Relaxed crystal structures

SrCu2F6 (Fmmm), relaxed in r2SCAN:
{"group": "Fmmm", "cell": {"a": 5.791, "b": 7.35, "c": 11.381}, "sites": [["Sr", "4a", 0, 0, 0], ["Cu", "8c", 0, 0.25, 0.25], ["F", "8i", 0, 0, 0.2284], ["F", "16j", 0.25, 0.25, 0.1176]]}

SrCu2F6 (Pbcn), relaxed in r2SCAN:
{"group": "Pbcn", "cell": {"a": 14.801, "b": 5.522, "c": 5.874}, "sites": [["Sr", "4c", 0, 0.2333, 0.75], ["Cu", "8d", 0.1748, 0.3339, 0.362], ["F", "8d", 0.0913, 0.0852, 0.4298], ["F", "8d", 0.0947, 0.4548, 1.0264], ["F", "8d", 0.259, 0.1082, 0.244]]}

SrCu2F6 (Pnma), relaxed in r2SCAN:
{"group": "Pnma", "cell": {"a": 11.495, "b": 7.493, "c": 5.498}, "sites": [["Sr", "4c", 0.4531, 0.25, 0.0324], ["Cu", "8d", 0.3593, 0.5044, 0.5371], ["F", "8d", 0.3023, 0.4466, 0.8471], ["F", "8d", 0.5476, 0.4584, 0.7461], ["F", "4c", 0.6168, 0.25, 0.3553], ["F", "4c", 0.3595, 0.25, 0.4472]]}

SrCu2F6 (C2/c), relaxed in r2SCAN:
{"group": "C2/c", "cell": {"a": 15.014, "b": 5.532, "c": 5.852, "beta": 87.73}, "sites": [["Sr", "4e", 0, 0.2319, 0.75], ["Cu", "8f", 0.1714, 0.3395, 0.3412], ["F", "8f", 0.0899, 0.0896, 0.4141], ["F", "8f", 0.0921, 0.4544, 0.0232], ["F", "8f", 0.263, 0.1195, 0.2518]]}

SrCu2F6 (C2/c), relaxed in r2SCAN:
{"group": "C2/c", "cell": {"a": 60.05, "b": 5.507, "c": 5.751, "beta": 86.86}, "sites": [["Sr", "8f", 0.1168, 0.2419, 0.5689], ["Sr", "8f", 0.2056, 0.2503, 0.5256], ["Cu", "4e", 0, 0.3506, 0.25], ["Cu", "8f", 0.0364, 0.847, 0.2298], ["Cu", "8f", 0.0733, 0.3291, 0.2021], ["Cu", "8f", 0.1613, 0.2526, 0.0471], ["Cu", "4c", 0.25, 0.25, 0], ["F", "8f", 0.0176, 0.6053, 0.3769], ["F", "8f", 0.0188, 0.1068, 0.3698], ["F", "8f", 0.0541, 0.097, 0.0727], ["F", "8f", 0.056, 0.602, 0.1066], ["F", "8f", 0.0944, 0.084, 0.2582], ["F", "8f", 0.0929, 0.4566, 0.8621], ["F", "8f", 0.1396, 0.0834, 0.8833], ["F", "8f", 0.1389, 0.4186, 0.2259], ["F", "8f", 0.1835, 0.083, 0.8686], ["F", "8f", 0.1829, 0.4203, 0.2124], ["F", "8f", 0.228, 0.0816, 0.1842], ["F", "8f", 0.2281, 0.4187, 0.8409]]}

SrCu2F6 (C2/c), relaxed in r2SCAN:
{"group": "C2/c", "cell": {"a": 16.405, "b": 5.583, "c": 5.643, "beta": 102.74}, "sites": [["Sr", "4e", 0, 0.2411, 0.25], ["Cu", "8f", 0.1643, 0.2458, 0.8801], ["F", "8f", 0.2354, 0.4067, 0.1484], ["F", "8f", 0.0735, 0.4097, 0.9508], ["F", "8f", 0.0949, 0.0701, 0.6233]]}

SrCu2F6 (Pmn21), relaxed in r2SCAN:
{"group": "Pmn2_1", "cell": {"a": 7.559, "b": 6.004, "c": 5.537}, "sites": [["Sr", "2a", 0, 0.8341, 0.98], ["Cu", "4b", 0.2513, 0.7248, 0.4904], ["F", "2a", 0, 0.246, 0.0669], ["F", "2a", 0, 0.7323, 0.4191], ["F", "4b", 0.2199, 0.069, 0.7337], ["F", "4b", 0.2056, 0.5751, 0.7814]]}

SrCu2F6 (C2/m), relaxed in r2SCAN:
{"group": "C2/m", "cell": {"a": 10.676, "b": 3.91, "c": 7.497, "beta": 123.42}, "sites": [["Sr", "2a", 0, 0, 0], ["Cu", "4i", 0.8281, 0, 0.402], ["F", "4i", -0.0013, 0, 0.3208], ["F", "4i", 0.6619, 0, 0.1189], ["F", "4i", 0.2957, 0, 0.402]]}

SrCu2F6 (Pnma), relaxed in r2SCAN:
{"group": "Pnma", "cell": {"a": 11.254, "b": 7.454, "c": 5.757}, "sites": [["Sr", "4c", 0.443, 0.25, 0.0639], ["Cu", "8d", 0.3595, 0.5008, 0.5789], ["F", "8d", 0.2834, 0.4501, 0.9307], ["F", "8d", 0.5057, 0.4574, 0.7412], ["F", "4c", 0.6214, 0.25, 0.3296], ["F", "4c", 0.3572, 0.25, 0.4723]]}

SrCu2F6 (C2/m), relaxed in r2SCAN:
{"group": "C2/m", "cell": {"a": 5.653, "b": 8.763, "c": 5.216, "beta": 94.78}, "sites": [["Sr", "2a", 0, 0, 0], ["Cu", "4h", 0, 0.3311, 0.5], ["F", "4i", 0.3679, 0, 0.2924], ["F", "8j", 0.8394, 0.1856, 0.2825]]}

SrCu2F6 (P21/c), relaxed in r2SCAN:
{"group": "P2_1/c", "cell": {"a": 3.805, "b": 13.121, "c": 9.692, "beta": 94.74}, "sites": [["Sr", "4e", 0.2374, 0.0931, 0.3517], ["Cu", "4e", 0.2535, 0.7014, 0.4342], ["Cu", "4e", 0.2862, 0.1043, 0.7745], ["F", "4e", 0.1461, 0.243, 0.1876], ["F", "4e", 0.2145, 0.5818, 0.7183], ["F", "4e", 0.2403, 0.6817, 0.0433], ["F", "4e", 0.2581, 0.036, 0.6011], ["F", "4e", 0.292, 0.587, 0.3208], ["F", "4e", 0.3282, 0.1614, 0.952]]}

SrCu2F6 (C2/c), relaxed in r2SCAN+rVV10:
{"group": "C2/c", "cell": {"a": 59.782, "b": 5.488, "c": 5.705, "beta": 86.76}, "sites": [["Sr", "8f", 0.1166, 0.2417, 0.5695], ["Sr", "8f", 0.2056, 0.2507, 0.5263], ["Cu", "4e", 0, 0.3505, 0.25], ["Cu", "8f", 0.0363, 0.8471, 0.2286], ["Cu", "8f", 0.0731, 0.329, 0.2028], ["Cu", "8f", 0.1612, 0.2525, 0.0478], ["Cu", "4c", 0.25, 0.25, 0], ["F", "8f", 0.0177, 0.6051, 0.3791], ["F", "8f", 0.0188, 0.1066, 0.3724], ["F", "8f", 0.054, 0.0973, 0.0693], ["F", "8f", 0.0559, 0.6021, 0.1023], ["F", "8f", 0.0941, 0.0822, 0.2604], ["F", "8f", 0.0927, 0.4555, 0.8641], ["F", "8f", 0.1397, 0.0818, 0.8815], ["F", "8f", 0.1386, 0.4191, 0.2263], ["F", "8f", 0.1835, 0.0824, 0.8696], ["F", "8f", 0.1826, 0.4218, 0.2155], ["F", "8f", 0.228, 0.0807, 0.1852], ["F", "8f", 0.2281, 0.4199, 0.8399]]}

SrCu2F6 (P21/c), relaxed in r2SCAN+rVV10:
{"group": "P2_1/c", "cell": {"a": 5.025, "b": 16.074, "c": 5.594, "beta": 98.84}, "sites": [["Sr", "4e", -0.0109, 0.1551, 0.4859], ["Cu", "2a", 0, 0, 0], ["Cu", "2d", 0.5, 0, 0.5], ["Cu", "4e", 0.4665, 0.1631, 0.9955], ["F", "4e", 0.1438, 0.0163, 0.3316], ["F", "4e", 0.1245, 0.1053, 0.9221], ["F", "4e", 0.2255, 0.7243, 0.3888], ["F", "4e", 0.3568, 0.5712, 0.3331], ["F", "4e", 0.2881, 0.25, 0.8021], ["F", "4e", 0.4889, 0.6097, 0.8855]]}
